Relaxed crystal structures

ScNiB (Pnma), relaxed in r2SCAN:
{"group": "Pnma", "cell": {"a": 5.923, "b": 3.51, "c": 6.929}, "sites": [["Sc", "4c", 0.0226, 0.25, 0.1876], ["B", "4c", 0.2948, 0.25, 0.9024], ["Ni", "4c", 0.1436, 0.25, 0.5522]]}

ScNiB (Cmcm), no spin, relaxed in r2SCAN:
{"group": "Cmcm", "cell": {"a": 3.425, "b": 13.615, "c": 3.095}, "sites": [["Sc", "4c", 0, 0.3938, 0.25], ["Ni", "4c", 0, 0.2005, 0.25], ["B", "4c", 0, 0.0291, 0.25]]}

ScNiAl (P4122), relaxed in r2SCAN:
{"group": "P4_122", "cell": {"a": 5.031, "c": 7.284}, "sites": [["Sc", "4c", 0.2623, 0.2623, 0.375], ["Al", "4a", 0, 0.2643, 0], ["Ni", "4b", 0.5, 0.2371, 0]]}
